Relaxed surfaces of SeSc4Sb3 (R-3m)

Miller indices refer to the conventional cell with roughly a = 4.1 Å, c = 39.5 Å. A slab's termination, or an adsorbate's site, needn't be the most stable one. Unless it was free, the lattice is the bulk crystal's, which may come from another functional.

A (01-18) slab (9 Sb, 12 Sc and 3 Se atoms), relaxed in RPBE:
24
Lattice="4.1266 0 0 0 16.5751 0 0 0 20.8884" pbc="T T F"
Sb 2.063 2.142 7.296
Sb 2.063 6.399 7.297
Sb 2.063 14.462 7.357
Sc 0 4.257 7.53
Sc 0 0.033 7.6
Se 2.063 10.393 7.607
Sc 0 12.409 7.748
Sc 0 8.408 7.807
Sb 0 4.292 10.35
Sb 0 0.068 10.444
Sc 2.063 2.177 10.404
Sc 2.063 6.401 10.401
Se 0 8.356 10.444
Sc 2.063 10.311 10.487
Sb 0 12.419 10.539
Sc 2.063 14.535 10.485
Sc 0 4.302 13.14
Sc 0 8.304 13.081
Sc 0 0.104 13.289
Se 2.063 6.319 13.281
Sc 0 12.455 13.358
Sb 2.063 2.249 13.531
Sb 2.063 10.313 13.591
Sb 2.063 14.57 13.592

A (01-18) slab with O added as an adsorbate (1 O, 18 Sb, 24 Sc and 6 Se atoms), relaxed in RPBE with the first 32 atoms held:
49
Lattice="8.2533 0 0 0 16.5751 0 0 0 20.8884" pbc="T T F"
Sb 2.063 2.142 6.046
Sb 6.19 2.142 6.046
Sb 2.063 6.399 6.047
Sb 6.19 6.399 6.047
Sb 2.063 14.462 6.107
Sb 6.19 14.462 6.107
Sc 0 0.033 6.35
Sc 4.127 0.033 6.35
Sc 0 4.257 6.28
Sc 4.127 4.257 6.28
Se 2.063 10.393 6.357
Se 6.19 10.393 6.357
Sc 0 12.409 6.498
Sc 4.127 12.409 6.498
Sc 0 8.408 6.557
Sc 4.127 8.408 6.557
Sb 0 4.292 9.1
Sb 4.127 4.292 9.1
Sb 0 0.068 9.194
Sb 4.127 0.068 9.194
Sc 2.063 2.177 9.154
Sc 6.19 2.177 9.154
Sc 2.063 6.401 9.151
Sc 6.19 6.401 9.151
Se 0 8.356 9.194
Se 4.127 8.356 9.194
Sc 2.063 10.311 9.237
Sc 6.19 10.311 9.237
Sc 2.063 14.535 9.235
Sc 6.19 14.535 9.235
Sb 0 12.419 9.289
Sb 4.127 12.419 9.289
Se 1.769 6.332 11.806
Se 6.484 6.332 11.806
Sc 0 8.438 11.827
Sc 0 4.178 11.892
Sc 4.127 0.048 12.05
Sc 0 0.154 12.051
Sc 0 12.343 12.13
Sc 4.127 12.477 12.12
Sb 2.124 2.246 12.287
Sb 6.13 2.246 12.287
Sc 4.127 4.567 12.254
Sb 2.162 10.258 12.349
Sb 6.092 10.258 12.349
Sb 2.023 14.547 12.334
Sb 6.231 14.547 12.334
Sc 4.127 7.716 12.478
O 4.127 6.101 13.472

A (01-18) slab (18 Sb, 24 Sc and 6 Se atoms), relaxed in RPBE with the first 32 atoms held:
48
Lattice="8.2533 0 0 0 16.5751 0 0 0 20.8884" pbc="T T F"
Sb 2.063 2.142 6.046
Sb 6.19 2.142 6.046
Sb 2.063 6.399 6.047
Sb 6.19 6.399 6.047
Sb 2.063 14.462 6.107
Sb 6.19 14.462 6.107
Sc 0 0.033 6.35
Sc 4.127 0.033 6.35
Sc 0 4.257 6.28
Sc 4.127 4.257 6.28
Se 2.063 10.393 6.357
Se 6.19 10.393 6.357
Sc 0 12.409 6.498
Sc 4.127 12.409 6.498
Sc 0 8.408 6.557
Sc 4.127 8.408 6.557
Sb 0 4.292 9.1
Sb 4.127 4.292 9.1
Sb 0 0.068 9.194
Sb 4.127 0.068 9.194
Sc 2.063 2.177 9.154
Sc 6.19 2.177 9.154
Sc 2.063 6.401 9.151
Sc 6.19 6.401 9.151
Se 0 8.356 9.194
Se 4.127 8.356 9.194
Sc 2.063 10.311 9.237
Sc 6.19 10.311 9.237
Sc 2.063 14.535 9.235
Sc 6.19 14.535 9.235
Sb 0 12.419 9.289
Sb 4.127 12.419 9.289
Sc 0 8.306 11.833
Sc 4.127 8.304 11.832
Sc 0 4.303 11.891
Sc 4.127 4.303 11.892
Sc 0 0.105 12.04
Sc 4.127 0.104 12.04
Se 2.063 6.32 12.033
Se 6.19 6.32 12.033
Sc 0 12.457 12.11
Sc 4.127 12.457 12.11
Sb 2.064 2.251 12.283
Sb 6.19 2.251 12.283
Sb 2.064 10.314 12.342
Sb 6.19 10.314 12.342
Sb 2.063 14.571 12.344
Sb 6.19 14.571 12.344
